Relaxed structures: amorphous SiO2/HfO2 with an oxide layer of 75% Ba and 25% Mo

Each slab has the added oxide between SiO2 below and HfO2 above. Learned potentials melted, quenched and relaxed it. DFT then relaxed only its middle, for up to 12 steps.

A slab (Ba6Hf24Mo2O108Si24), relaxed in r2SCAN:
164
Lattice="10.5 0 0 0 10.5 0 0 0 30" pbc="T T F"
O 7.79 6.24 5.311
O 10.41 6.859 5.301
O 4.939 6.402 5.363
O 6.233 4.165 5.536
O 9.533 4.225 5.641
O 2.525 7.428 5.686
O 0.733 9.463 5.672
O 2.498 0.951 5.851
O 7.831 2.153 5.933
Si 6.339 5.727 5.866
Si 9.263 5.832 5.894
O 10.414 1.648 5.957
Si 0.988 7.881 6.021
O 5.089 1.95 6.095
Si 1.001 0.464 6.299
Si 6.422 2.822 6.404
Si 9.294 2.764 6.367
Si 3.802 6.824 6.478
Si 3.625 1.691 6.763
O 2.949 3.075 7.249
O 4.55 7.909 7.443
O 3.467 5.588 7.511
O 6.349 5.993 7.473
O 9.305 6.053 7.518
O 0.857 7.606 7.624
O 0.977 0.293 7.905
O 1.061 4.887 7.861
O 7.126 8.416 7.948
O 3.947 0.714 7.996
O 9.174 3.035 7.99
O 6.599 3.22 7.99
Si 2.572 4.368 8.123
Si 5.906 7.375 8.178
Si 0.24 6.236 8.254
O 9.079 9.995 8.636
O 6.504 0.295 8.741
Si 7.905 3.385 8.968
Si 7.565 9.588 8.967
Si 0.094 10.27 9.144
Si 4.977 0.721 9.276
O 2.671 4.135 9.692
O 5.575 7.263 9.744
O 7.83 4.777 9.807
O 0.167 6.329 9.825
O 4.958 2.177 9.975
O 0.784 9.05 9.962
O 0.007 0.893 10.248
O 8.38 2.414 10.249
O 4.46 10.167 10.41
O 7.412 9.029 10.51
Si 6.406 7.827 11.002
Si 9.767 2.035 11.069
Si 2.034 3.844 11.141
O 0.618 3.037 11.197
O 5.817 4.372 11.174
Si 5.01 2.991 11.411
Si 7.412 5.027 11.427
Si 0.131 6.019 11.395
Si 1.206 8.726 11.482
O 2.805 8.483 11.591
O 7.188 6.637 11.685
O 9.318 5.231 11.807
Si 4.103 9.477 11.845
O 3.348 3.213 11.877
O 1.518 5.227 11.863
O 0.358 7.479 12.085
O 5.382 8.429 12.118
O 0.814 9.938 12.503
O 9.31 1.68 12.557
O 5.599 2.061 12.557
O 7.443 4.477 13.015
O 3.944 10.256 13.206
Ba 7.268 0.587 13.635
Ba 9.828 3.772 13.947
O 4.913 4.518 14.137
Mo 0.641 10.052 14.348
Ba 3.693 2.076 14.374
Si 6.493 4.443 14.352
Ba 4.29 7.089 14.461
O 1.122 1.163 14.774
O 9.502 9.75 14.892
O 7.192 3.077 15.009
O 1.61 8.832 15.154
O 6.885 5.674 15.386
O 0.427 5.31 15.929
O 5.941 8.192 16.244
O 2.045 3.345 16.44
O 9.492 3.063 16.517
O 7.116 0.734 16.747
O 5.067 2.8 16.7
O 4.404 5.815 16.834
Hf 7.042 2.77 16.999
Ba 10.373 7.657 17.107
Mo 0.352 4.027 17.19
Hf 6.335 6.359 17.239
Hf 3.65 4.091 17.375
Hf 6.618 9.477 17.611
O 7.228 4.657 17.965
O 7.69 7.763 18.117
O 0.313 9.998 18.308
O 9.963 5.073 18.392
O 0.434 2.492 18.54
O 1.981 4.815 18.566
Hf 9.458 0.961 18.809
O 5.008 9.366 18.757
O 8.028 2.436 18.885
O 4.474 3.513 19.086
O 8.017 10.034 19.11
O 5.445 6.421 19.327
O 1.115 7.568 19.421
Hf 8.335 4.407 19.799
O 2.401 0.944 20.003
Hf 1.161 9.665 20.093
Ba 4.985 1.153 20.235
Hf 1.41 5.817 20.223
O 8.482 6.301 20.171
Hf 4.602 8.048 20.292
Hf 8.196 8.218 20.288
Hf 1.273 2.478 20.385
Hf 4.685 4.868 20.434
O 10.337 0.959 20.533
O 3.272 6.4 20.64
O 10.231 4.086 20.8
O 6.528 4.144 20.882
O 6.376 8.829 20.948
O 9.925 8.953 20.929
O 3.03 9.119 20.884
O 2.769 3.901 20.956
O 1.221 2.485 22.543
O 4.719 2.484 22.542
O 8.22 2.485 22.544
O 1.218 7.735 22.544
O 4.72 7.735 22.546
O 8.22 7.735 22.546
O 1.223 5.01 22.736
O 4.72 5.01 22.739
O 8.221 5.008 22.742
O 1.221 10.26 22.739
O 4.723 10.259 22.738
O 8.22 10.259 22.743
Hf 2.971 3.896 23.027
Hf 6.469 3.896 23.027
Hf 9.972 3.896 23.027
Hf 2.97 9.147 23.028
Hf 6.47 9.146 23.032
Hf 9.971 9.145 23.03
Hf 1.222 1.232 24.126
Hf 4.721 1.23 24.126
Hf 8.22 1.231 24.128
Hf 1.222 6.48 24.126
Hf 4.72 6.481 24.128
Hf 8.222 6.48 24.128
O 2.97 2.524 24.499
O 6.467 2.523 24.498
O 9.971 2.522 24.497
O 2.967 7.774 24.498
O 6.47 7.773 24.503
O 9.971 7.77 24.501
O 2.972 0.084 24.552
O 6.47 0.083 24.557
O 9.971 0.083 24.553
O 2.971 5.333 24.555
O 6.469 5.334 24.552
O 9.974 5.331 24.552

A slab (Ba6Hf24Mo2O108Si24), relaxed in r2SCAN:
164
Lattice="10.5 0 0 0 10.5 0 0 0 30" pbc="T T F"
O 7.074 5.351 5.241
O 8.519 3.264 5.312
O 4.987 6.878 5.401
O 9.658 9.838 5.432
O 0.181 1.954 5.58
O 0.359 4.674 5.592
O 10.15 7.222 5.603
O 5.812 2.971 5.679
O 3.707 4.437 5.715
O 2.232 6.563 5.67
O 7.643 7.976 5.681
Si 7.146 3.866 5.909
Si 6.57 6.749 5.891
Si 9.993 3.36 6.003
Si 3.713 6.039 6.063
Si 9.18 8.419 6.108
Si 0.029 0.477 6.232
Si 0.732 6.16 6.172
O 3.584 1.677 6.324
Si 4.358 3.107 6.413
O 1.559 10.446 6.44
Si 2.772 0.63 7.282
O 7.267 3.893 7.534
O 6.54 6.491 7.479
O 9.819 3.483 7.615
O 9.779 0.637 7.676
O 3.912 6.239 7.667
O 9.44 8.628 7.727
O 0.684 6.24 7.802
O 3.672 9.899 7.884
O 4.418 3.445 7.983
O 2.139 1.494 8.51
Si 8.556 4.02 8.489
Si 5.299 6.483 8.491
O 8.817 5.601 8.812
O 5.359 8.234 8.805
Si 9.726 9.904 8.753
Si 10.371 5.938 9.132
Si 4.741 9.73 9.095
O 5.173 0.929 9.154
Si 4.78 2.548 9.387
O 0.727 9.975 9.367
Si 1.417 0.872 9.827
O 8.714 3.219 9.891
O 0.489 4.62 9.872
O 5.384 5.769 9.884
O 8.77 9.856 10.048
O 10.466 7.221 10.078
O 6.049 3.27 10.172
O 0.461 1.991 10.446
O 3.558 2.807 10.448
Si 10.184 3.384 10.574
O 4.374 9.501 10.671
Si 5.981 4.713 11.008
O 2.267 0.373 11.108
O 2.2 8.169 11.128
Si 0.73 7.626 11.429
Si 3.038 9.505 11.588
Si 8.895 9.675 11.725
O 7.177 5.359 11.78
Si 3.607 3.313 12.045
O 4.694 4.556 12.035
O 10.108 3.812 12.128
O 10.325 8.777 12.135
O 7.69 8.749 12.294
O 9.112 0.606 12.416
O 0.734 6.313 12.401
O 2.168 4.022 12.463
Ba 5.436 7.5 12.611
Si 0.771 4.726 12.845
O 3.973 2.159 13.042
Ba 6.839 1.764 13.146
O 3.277 9.446 13.129
Ba 1.185 0.823 13.593
Ba 8.752 6.925 13.954
O 0.311 4.747 14.374
O 7.761 3.699 14.552
O 6.302 6.021 14.728
O 5.962 8.827 14.895
O 7.648 0.504 15.341
O 10.169 1.834 15.413
Si 6.962 4.764 15.491
O 5.053 0.928 15.811
Hf 9.681 3.737 15.77
Mo 6.151 10.101 16.072
O 8.301 5.296 16.361
O 10.388 7.322 16.406
O 6.003 4.24 16.695
Hf 9.043 0.889 16.833
Ba 4.683 6.798 16.813
O 2.434 8.271 16.788
O 0.151 10.004 16.998
O 8.437 2.786 17.211
O 0.523 3.986 17.189
Mo 0.819 8.37 17.406
O 5.161 9.247 17.433
O 7.636 9.86 17.422
Ba 4.127 2.776 17.623
Hf 7.686 4.491 18.402
O 6.356 6.119 18.717
O 2.844 0.458 18.828
O 9.343 5.815 18.841
O 9.2 0.803 18.908
O 2.354 5.271 18.939
O 5.823 0.77 19.04
Hf 0.454 4.48 19.052
O 0.936 7.787 19.173
Hf 4.388 9.756 19.257
O 6.434 3.431 19.509
O 3.85 7.823 19.527
Hf 7.63 10.006 19.453
O 9.109 3.561 19.755
O 0.988 2.765 19.969
O 8.896 8.662 20.032
O 3.9 2.763 20.243
O 6.122 8.818 20.154
Hf 2.49 6.59 20.339
Hf 2.41 1.434 20.528
Hf 9.63 1.815 20.545
Hf 5.832 6.854 20.459
Hf 9.393 6.888 20.519
Hf 5.707 2.03 20.609
O 7.683 0.859 21.033
O 0.63 5.787 20.989
O 4.18 0.308 21.093
O 0.649 0.511 21.116
O 4.204 5.79 21.085
O 7.647 6.031 21.064
O 2.415 1.756 22.705
O 5.92 1.753 22.705
O 9.418 1.756 22.708
O 2.415 7.007 22.707
O 5.92 7.003 22.702
O 9.421 7.004 22.702
O 2.419 4.477 22.902
O 5.918 4.476 22.895
O 9.419 4.476 22.904
O 2.417 9.729 22.904
O 5.919 9.725 22.898
O 9.418 9.727 22.899
Hf 0.667 0.343 23.191
Hf 4.169 0.341 23.187
Hf 7.669 0.343 23.189
Hf 0.669 5.593 23.19
Hf 4.169 5.591 23.186
Hf 7.669 5.59 23.185
Hf 2.418 3.005 24.291
Hf 5.918 3.005 24.288
Hf 9.418 3.005 24.294
Hf 2.417 8.255 24.292
Hf 5.919 8.253 24.288
Hf 9.418 8.254 24.288
O 0.668 1.71 24.666
O 4.168 1.708 24.66
O 7.669 1.71 24.664
O 0.669 4.153 24.718
O 4.169 4.15 24.713
O 7.665 4.153 24.715
O 0.666 6.96 24.665
O 4.17 6.958 24.66
O 7.67 6.959 24.658
O 0.665 9.403 24.716
O 4.169 9.4 24.715
O 7.667 9.401 24.715

A slab (Ba6Hf24Mo2O108Si24), relaxed in r2SCAN:
164
Lattice="10.5 0 0 0 10.5 0 0 0 30" pbc="T T F"
O 1.726 0.815 5.385
O 8.563 4.352 5.439
O 8.873 7.211 5.518
O 9.904 9.843 5.506
O 4.494 1.259 5.584
O 7.326 1.817 5.709
O 9.898 2.016 5.743
O 2.766 3.223 5.766
Si 0.227 0.651 6.047
O 5.592 3.574 5.99
O 6.58 5.995 6.047
Si 2.967 1.622 6.077
Si 8.563 2.838 6.124
Si 8.208 5.837 6.094
Si 5.797 2.002 6.252
O 1.761 5.754 6.271
Si 9.53 8.482 6.334
Si 2.728 4.519 6.72
Si 5.654 4.928 6.855
O 0.451 7.987 6.888
O 4.114 5.325 6.981
Si 1.43 6.865 7.422
O 8.553 8.902 7.547
O 0.432 0.506 7.663
O 2.876 1.287 7.671
O 8.455 3.114 7.738
O 8.64 5.703 7.665
O 5.712 1.647 7.822
O 2.188 3.916 8.135
O 2.737 7.598 8.052
O 6.353 4.644 8.302
Si 7.969 4.474 8.512
Si 1.719 0.686 8.646
O 0.811 6.047 8.674
Si 8.082 9.222 9.044
O 6.681 10.021 8.965
Si 6.071 0.971 9.224
Si 1.275 4.608 9.214
O 1.991 9.715 9.296
O 10.472 3.716 9.417
Si 2.728 8.304 9.547
O 9.061 10.381 9.738
O 1.595 1.645 9.96
O 8.084 7.917 10.001
O 7.212 1.753 10.06
O 8.169 4.425 10.103
O 4.229 8.461 10.097
O 4.799 0.837 10.18
O 2.084 4.721 10.6
Si 9.503 3.764 10.706
Si 8.421 0.987 10.858
O 1.955 7.588 10.868
O 6.296 6.096 11.067
O 9.358 2.271 11.236
Si 7.179 7.352 11.277
Si 1.85 1.668 11.6
Si 4.675 8.597 11.66
Si 4.678 0.978 11.816
O 10.162 4.82 11.769
O 6.259 8.625 11.752
O 3.422 1.998 11.921
Ba 10.233 9.035 11.867
Si 1.264 4.536 11.995
O 8.276 0.104 12.145
O 1.362 0.346 12.271
O 4.172 9.989 12.335
O 1.278 2.999 12.401
Ba 5.544 4.186 12.478
Si 2.35 7.214 12.47
O 8.269 7.264 12.528
O 3.969 7.397 12.535
O 5.87 1.576 12.629
O 1.953 5.662 12.915
O 1.554 8.077 13.53
Si 7.88 7.026 14.111
O 7.655 3.223 14.255
O 6.918 5.702 14.26
Ba 7.466 0.449 14.516
O 4.107 4.756 14.681
Ba 2.21 10.412 14.718
O 10.181 0.853 14.803
O 9.199 6.269 14.776
O 7.288 8.261 14.893
Mo 8.345 4.497 15.201
O 3.97 1.946 15.373
O 10.007 3.85 15.548
Ba 1.122 6.368 15.787
Mo 3.875 3.582 15.998
Ba 5.237 6.868 16.221
Hf 10.225 1.889 16.374
O 2.265 4.19 16.683
O 1.508 1.111 16.823
O 7.627 4.551 16.778
O 8.433 1.264 16.947
O 2.955 7.877 16.869
O 5.146 3.953 17.098
O 6.378 9.556 18.443
O 0.442 2.824 18.493
O 1.144 6.331 18.492
O 8.888 6.353 18.542
O 6.322 6.471 18.508
O 1.083 9.586 18.587
O 8.914 9.588 18.578
Hf 2.113 1.049 18.727
Hf 7.713 0.765 18.823
Hf 2.155 4.309 18.812
Hf 2.405 8.073 18.764
O 3.205 2.672 18.875
O 8.101 2.8 19.027
Hf 7.622 4.72 18.986
Hf 7.751 8.001 19.04
O 3.59 10.253 18.954
O 3.645 5.555 19.1
Hf 10.336 6.305 20.108
O 3.95 8.001 20.057
Hf 5.152 9.746 20.073
Hf 10.303 9.678 20.143
Hf 9.92 2.769 20.213
Hf 5.092 6.3 20.157
O 9.113 0.888 20.285
O 6.374 0.806 20.433
O 9.102 4.649 20.374
O 1.114 1.004 20.52
O 1.125 4.5 20.548
O 6.371 4.729 20.515
O 9.13 7.97 20.505
O 1.165 7.964 20.583
O 6.428 8.032 20.603
O 5.21 2.756 22.244
O 10.461 2.756 22.238
O 5.208 6.259 22.244
O 10.459 6.258 22.239
O 5.207 9.757 22.245
O 10.458 9.756 22.239
O 2.489 2.757 22.438
O 7.738 2.758 22.441
O 2.487 6.257 22.438
O 7.736 6.26 22.442
O 2.486 9.758 22.439
O 7.735 9.758 22.442
Hf 1.375 1.008 22.722
Hf 6.624 1.008 22.73
Hf 1.376 4.506 22.723
Hf 6.626 4.508 22.728
Hf 1.374 8.007 22.723
Hf 6.622 8.009 22.731
Hf 3.961 2.756 23.828
Hf 9.213 2.757 23.826
Hf 3.959 6.256 23.828
Hf 9.212 6.258 23.826
Hf 3.958 9.757 23.829
Hf 9.211 9.757 23.826
O 0.006 1.008 24.194
O 5.255 1.007 24.201
O 0.007 4.505 24.193
O 5.256 4.507 24.198
O 0.007 8.008 24.196
O 5.255 8.007 24.203
O 2.814 1.008 24.251
O 8.066 1.008 24.254
O 2.815 4.507 24.252
O 8.068 4.51 24.253
O 2.814 8.007 24.25
O 8.067 8.009 24.255

A slab (Ba6Hf24Mo2O108Si24), relaxed in r2SCAN:
164
Lattice="10.5 0 0 0 10.5 0 0 0 30" pbc="T T F"
O 9.453 1.031 5.315
O 2.692 1.472 5.328
O 0.976 9.902 5.307
O 9.105 8.671 5.514
O 3.424 9.337 5.501
O 3.265 4.152 5.55
O 4.354 6.725 5.574
O 8.498 3.562 5.697
Si 9.963 10.041 5.827
O 0.69 3.065 5.946
Si 2.359 10.477 5.923
O 5.934 4.643 5.985
O 8.193 6.123 6.041
Si 9.647 2.476 6.11
Si 2.338 2.895 6.078
Si 4.397 5.188 6.188
Si 4.208 8.184 6.321
Si 7.524 4.675 6.425
Si 8.807 7.499 6.647
O 5.645 8.907 6.599
O 9.979 10.101 7.449
O 10.143 7.243 7.51
O 2.252 0.192 7.555
O 2.799 2.696 7.635
O 9.347 2.107 7.673
O 3.351 7.867 7.674
O 7.481 0.161 7.801
O 3.961 5.355 7.757
O 7.769 8.031 7.754
Si 6.704 9.219 7.784
O 7.533 4.379 8.012
Si 9.003 0.622 8.231
Si 2.952 1.328 8.499
Si 3.072 6.487 8.509
O 1.5 6.109 8.642
O 4.458 0.77 8.763
Si 0.185 7.008 9.041
Si 7.099 3.415 9.308
O 6.113 9.464 9.327
O 6.698 1.804 9.454
Si 5.693 0.526 9.701
O 9.18 0.573 9.787
O 0.722 8.433 9.761
O 3.829 6.722 9.944
O 9.635 6.319 9.961
O 2.518 1.514 10.069
O 5.802 4.03 10.096
O 8.418 3.503 10.232
Ba 7.687 7.083 11.134
O 4.936 0.603 11.177
Si 1.101 9.085 11.196
O 2.619 9.685 11.18
Si 9.113 0.197 11.347
Si 3.254 0.66 11.276
Si 4.252 6.867 11.522
Si 5.61 4.146 11.725
O 8.045 9.598 11.724
O 0.158 10.34 11.673
Si 8.45 3.151 11.8
O 5.412 5.721 11.897
O 4.994 8.183 12.001
O 8.716 1.58 12.145
O 2.946 6.378 12.33
O 6.985 3.571 12.401
O 0.938 8.051 12.398
O 4.397 3.41 12.491
O 9.668 3.901 12.493
O 2.994 1.307 12.749
Si 1.743 6.938 13.248
O 8.454 6.164 13.363
Ba 6.18 9.837 13.418
O 0.69 5.716 13.455
Si 3.739 2.471 13.642
Si 9.657 5.159 13.583
O 5.007 1.767 14.484
Ba 10.459 1.886 14.464
O 2.768 3.112 14.739
O 2.274 7.394 14.675
O 9.602 4.391 15
O 10.009 9.876 15.009
O 7.527 1.212 15.184
O 7.486 8.713 15.624
O 2.277 0.481 15.788
Mo 6.113 1.723 16.036
Ba 7.522 5.714 16.015
Ba 1.222 5.483 16.132
O 9.761 7.198 16.08
Mo 9.17 8.855 16.126
Ba 3.395 8.775 16.408
O 6.694 3.274 16.634
Hf 2.557 2.088 16.663
O 5.641 0.132 16.82
O 0.761 2.938 16.811
O 5.203 6.881 17.011
O 4.478 2.473 17.253
O 9.494 9.422 17.837
O 9.14 4.667 18.278
O 1.69 8.726 18.533
O 2.016 1.313 18.567
O 7.114 1.499 18.586
O 1.607 4.818 18.566
Hf 0.093 3.45 18.736
O 7.072 8.48 18.675
O 9.864 1.527 18.773
O 6.465 5.041 18.818
Hf 5.724 3.104 18.887
Hf 5.614 6.974 18.856
Hf 5.969 10.248 18.908
Hf 0.487 10.341 18.994
O 4.476 8.896 19.167
O 4.758 1.157 19.679
O 3.891 6.54 19.792
O 3.999 3.557 19.867
Hf 8.191 5.07 20.09
O 9.324 6.748 20.069
Hf 8.397 1.538 20.237
Hf 2.608 5.044 20.208
Hf 2.749 8.322 20.152
Hf 2.975 1.712 20.267
Hf 8.35 8.396 20.273
O 9.572 10.103 20.427
O 9.35 3.362 20.459
O 6.841 3.13 20.635
O 1.549 3.209 20.663
O 6.852 6.818 20.711
O 1.87 10.285 20.656
O 6.981 10.276 20.667
O 1.591 6.773 20.755
O 2.81 1.502 22.341
O 8.061 1.502 22.342
O 2.81 4.996 22.339
O 8.059 4.998 22.343
O 2.808 8.501 22.336
O 8.057 8.5 22.341
O 0.282 1.505 22.537
O 5.532 1.497 22.53
O 0.28 5 22.535
O 5.531 4.994 22.535
O 0.28 8.501 22.537
O 5.53 8.496 22.533
Hf 6.65 3.246 22.823
Hf 1.399 3.253 22.825
Hf 6.645 6.746 22.824
Hf 1.395 6.75 22.82
Hf 6.647 10.248 22.823
Hf 1.396 10.252 22.823
Hf 4.064 1.496 23.924
Hf 9.313 1.501 23.928
Hf 4.061 4.994 23.924
Hf 9.312 4.999 23.927
Hf 4.059 8.495 23.922
Hf 9.309 8.499 23.927
O 5.211 3.243 24.349
O 8.018 3.25 24.3
O 2.769 3.25 24.3
O 5.206 6.744 24.348
O 10.457 6.749 24.349
O 2.765 6.751 24.292
O 8.014 6.753 24.299
O 2.766 10.247 24.296
O 5.208 10.246 24.346
O 8.015 10.25 24.299
O 10.457 10.252 24.348
O 10.461 3.253 24.353

A slab (Ba6Hf24Mo2O108Si24), relaxed in r2SCAN:
164
Lattice="10.5 0 0 0 10.5 0 0 0 30" pbc="T T F"
O 9.097 1.572 5.218
O 8.231 4.339 5.306
O 7.171 6.848 5.308
O 8.261 9.441 5.363
O 0.413 10.182 5.607
Si 9.341 0.075 5.869
Si 8.939 3.014 6.01
O 5.529 4.785 5.978
Si 7.1 5.345 5.988
Si 7.196 8.347 5.996
O 5.653 8.899 6.013
O 3.192 10.084 5.959
O 5.599 0.946 6.192
O 2.897 3.779 6.431
O 10.487 3.394 6.521
Si 4.717 10.113 6.579
Si 1.708 10.411 6.591
O 1.726 1.472 7.029
O 7.702 2.66 7.033
Si 4.393 4.19 7.037
Si 1.526 3.075 7.095
Si 6.295 1.896 7.33
O 9.164 0.213 7.487
O 7.541 5.536 7.548
O 7.702 8.119 7.525
O 5.116 2.912 7.732
O 1.435 9.415 7.847
O 4.487 10.1 8.188
O 4.138 5.215 8.27
O 6.744 0.899 8.522
Si 7.386 6.855 8.492
O 1.603 3.578 8.628
O 3.156 7.533 8.569
Si 8.28 0.438 8.807
O 5.848 6.997 8.991
Si 4.314 6.537 9.131
Si 2.061 8.613 9.091
O 8.952 1.782 9.41
Si 3.997 0.079 9.654
O 8.396 6.672 9.73
O 3.216 1.488 9.791
O 0.855 8.074 10.017
O 8.265 9.83 10.008
Si 1.236 4.145 10.068
O 1.571 5.689 10.133
O 2.885 9.518 10.139
O 10.199 3.837 10.443
O 5.165 0.032 10.749
O 0.636 1.423 10.716
Si 9.725 2.288 10.716
O 4.172 6.271 10.704
Si 2.178 1.776 11.032
Si 1.075 6.888 11.094
O 2.204 3.417 11.185
Si 8.587 6.542 11.362
Si 8.294 9.583 11.631
O 10.19 6.454 11.759
O 8.794 2.225 12.008
O 8.208 8.011 11.951
O 7.67 5.511 12.11
Si 3.929 6.918 12.164
O 2.264 7.152 12.203
Si 5.339 9.872 12.209
O 4.788 8.335 12.272
O 2.655 1.087 12.371
O 6.932 10.019 12.44
O 9.508 10.276 12.412
Ba 6.549 3.547 12.938
O 4.427 5.948 13.312
O 4.75 0.161 13.461
Mo 9.382 1.167 13.801
Si 3.291 0.863 13.869
O 0.299 2.132 13.988
Ba 2.235 4.328 13.982
O 7.942 2.051 14.43
O 3.689 2.275 14.549
Ba 6.534 7.416 14.461
O 2.455 10.416 14.83
O 0.004 5.536 14.88
O 9.4 0.011 15.109
O 7.682 4.935 15.309
O 8.759 7.309 15.807
Mo 9.202 5.479 16.015
Ba 1.562 8.194 16.034
O 2.841 5.613 16.05
Ba 7.532 1.225 16.779
O 9.774 3.741 16.798
O 6.639 8.859 16.813
Ba 3.309 1.055 17.014
O 3.787 8.888 16.976
O 10.293 1.351 17.7
Hf 8.348 8.095 17.713
Hf 3.182 5.023 17.804
O 9.455 6.121 17.83
Si 0.094 2.938 17.915
O 4.56 3.489 17.889
O 10.254 8.915 17.851
O 1.717 3.259 18.057
Hf 5.088 8.395 18.233
O 6.747 6.922 18.429
O 1.609 6.17 18.71
O 4.152 6.553 18.712
O 8.146 9.97 18.675
O 7.104 2.943 18.916
O 1.849 10.254 18.876
O 5.263 10.263 19.144
Hf 10.293 10.444 19.116
O 10.201 3.224 19.468
Hf 10.303 6.303 19.748
Hf 5.142 3.207 19.759
O 8.827 7.672 19.858
O 3.553 1.868 20.053
O 3.404 4.481 20.114
Hf 1.826 3.139 20.299
Hf 7.21 6.494 20.302
Hf 2.75 6.727 20.332
O 3.628 8.508 20.309
Hf 7.014 10.285 20.288
O 8.848 1.039 20.403
Hf 8.304 3.009 20.427
O 8.738 5.095 20.424
Hf 2.991 10.412 20.404
O 0.96 7.835 20.694
O 1.125 1.228 20.808
O 6.109 4.753 20.788
O 6.372 8.361 20.818
O 6.196 1.563 20.869
O 0.991 4.951 20.891
O 2.233 3.086 22.439
O 7.483 3.08 22.445
O 2.232 6.584 22.443
O 7.482 6.584 22.444
O 2.23 10.082 22.438
O 7.482 10.089 22.445
O 4.955 3.083 22.637
O 10.205 3.085 22.636
O 4.956 6.583 22.638
O 10.203 6.584 22.637
O 4.955 10.085 22.634
O 10.203 10.083 22.634
Hf 0.819 1.334 22.92
Hf 6.072 1.334 22.93
Hf 0.82 4.835 22.926
Hf 6.069 4.833 22.927
Hf 0.82 8.334 22.924
Hf 6.069 8.335 22.925
Hf 3.483 3.082 24.026
Hf 8.735 3.083 24.029
Hf 3.484 6.582 24.027
Hf 8.734 6.583 24.028
Hf 3.483 10.082 24.023
Hf 8.735 10.084 24.028
O 2.189 1.335 24.393
O 7.44 1.337 24.408
O 9.883 1.333 24.449
O 2.189 4.834 24.401
O 7.44 4.835 24.4
O 2.189 8.338 24.398
O 4.63 8.333 24.449
O 7.439 8.337 24.398
O 4.63 1.331 24.452
O 4.63 4.832 24.452
O 9.881 4.834 24.451
O 9.881 8.334 24.452

A slab (Ba6Hf24Mo2O108Si24), relaxed in r2SCAN:
164
Lattice="10.5 0 0 0 10.5 0 0 0 30" pbc="T T F"
O 8.393 4.509 5.144
O 8.244 7.063 5.134
O 7.973 9.884 5.219
O 0.347 5.81 5.355
O 7.394 2.097 5.487
O 5.726 4.216 5.619
O 3.001 4.612 5.648
Si 9.213 5.822 5.671
O 9.852 1.128 5.822
Si 7.237 3.66 5.923
Si 8.248 0.815 5.995
Si 8.273 8.459 5.976
O 0.649 3.451 6.066
Si 1.443 4.853 6.159
O 4.195 2.248 6.255
Si 4.308 3.884 6.343
O 9.821 8.393 6.412
Si 0.405 1.994 6.703
O 1.873 1.411 6.953
O 1.326 9.439 7.222
Si 3.43 1.327 7.343
O 9.158 5.789 7.297
O 7.431 8.527 7.391
O 3.8 10.243 7.448
O 7.784 0.582 7.549
O 7.485 3.846 7.536
O 1.698 5.361 7.689
Si 0.031 8.687 7.815
O 4.382 4.26 7.946
O 3.086 7.684 8.01
O 10.147 2.132 8.098
Si 2.68 9.255 8.07
Si 8.338 4.94 8.394
Si 7.905 9.722 8.43
Si 1.965 6.646 8.629
O 0.535 7.417 8.685
O 3.798 1.893 8.815
O 9.495 9.501 8.759
O 7.436 5.98 9.166
Si 4.357 3.329 9.312
O 9.548 4.419 9.355
Si 9.76 2.794 9.507
O 2.366 9.507 9.659
O 7.039 9.532 9.78
O 5.8 2.989 9.924
O 8.274 2.388 9.978
O 2.381 6.294 10.14
O 5.184 6.043 10.284
O 3.53 4.115 10.477
O 0.402 2.597 10.595
Si 6.744 5.963 10.615
Si 7.065 2.976 10.899
Si 3.719 5.685 10.892
Si 1.795 9.403 11.208
O 7.253 4.576 11.337
O 7.409 7.286 11.328
Si 6.769 8.845 11.252
O 0.516 8.473 11.468
O 5.226 8.566 11.546
O 1.512 0.44 11.65
Ba 10.176 6.207 11.597
O 9.495 0.86 11.934
Si 0.457 1.631 11.93
O 7.048 1.989 12.162
O 3.729 6.409 12.329
O 2.88 8.913 12.322
O 7.459 9.814 12.327
Si 8.056 0.796 12.678
Si 4.175 8.018 12.725
O 4.255 2.923 12.864
O 0.74 2.436 13.231
O 9.07 4.951 13.898
O 8.322 0.897 14.237
O 4.74 8.118 14.183
Ba 0.186 9.546 14.177
Mo 4.702 2.879 14.505
O 8.776 7.648 14.541
O 5.65 1.367 14.905
O 5.582 4.313 14.911
Mo 9.007 6.071 15.242
Ba 0.112 2.961 15.533
O 1.906 8.366 15.514
O 3.232 2.769 15.613
O 0.138 5.98 15.903
Hf 7.368 1.004 16.09
O 0.891 0.562 16.216
Ba 5.352 6.867 16.379
O 3.095 5.533 16.471
O 7.793 5.634 16.537
O 7.938 2.785 16.553
O 8.883 10.234 16.563
Ba 3.478 10.319 16.614
Hf 1.899 7.039 16.89
Si 10.307 0.035 17.289
O 6.086 0.493 17.51
Hf 3.299 3.756 17.478
O 1.282 3.559 17.77
Hf 7.346 4.079 18.04
O 5.24 4.451 18.025
O 0.371 9.181 18.002
O 3.264 7.895 18.071
O 10.028 1.279 18.323
O 4.032 2.064 18.303
O 0.745 6.482 18.492
O 5.793 8.206 18.78
O 9.155 4.557 18.973
O 7.388 2.431 19.225
Hf 5.603 1.064 19.355
Hf 0.717 4.596 19.362
O 3.962 10.289 19.435
O 2.846 4.507 19.502
O 8.659 7.455 19.52
Hf 0.149 8.087 19.667
O 6.786 5.104 19.762
O 7.671 0.016 19.857
Hf 9.055 1.513 19.985
Hf 3.905 8.34 20.006
Hf 7.065 8.627 20.102
Hf 4.756 4.693 20.175
Ba 2.309 1.45 20.254
O 1.914 8.203 20.534
O 10.35 10.332 20.486
Hf 8.418 5.695 20.625
O 5.106 2.761 20.687
O 0.141 2.886 20.693
O 0.006 6.089 20.789
O 4.813 6.589 20.759
O 5.609 9.529 21.174
O 7.277 7.154 21.762
O 9.542 8.254 21.977
O 8.916 4.315 22.155
O 3.837 4.642 22.34
O 6.467 1.261 22.449
Hf 10.262 10.172 22.414
O 3.854 1.263 22.5
O 9.175 1.365 22.478
O 6.365 4.707 22.459
O 3.904 8.112 22.464
O 1.083 4.735 22.683
Hf 0.413 6.731 22.666
Hf 5.344 2.989 22.836
Hf 0.012 2.933 22.943
Hf 5.45 6.522 22.866
O 1.154 1.076 23.007
O 1.176 8.68 23.213
Hf 5.251 10.201 23.178
Hf 8.025 7.944 23.537
O 6.05 8.47 23.668
Hf 7.936 4.635 23.861
O 9.329 6.368 23.873
Hf 7.804 1.322 24.014
Hf 2.63 4.738 23.985
O 8.764 9.843 23.976
Hf 2.73 1.458 24.146
Hf 2.87 8.085 24.122
O 6.698 3.074 24.344
O 3.977 3.059 24.376
O 6.899 6.309 24.363
O 4.055 6.35 24.385
O 1.601 6.493 24.427
O 9.173 2.992 24.495
O 1.499 3.068 24.548
O 3.431 10.039 24.571
O 6.188 0.379 24.753
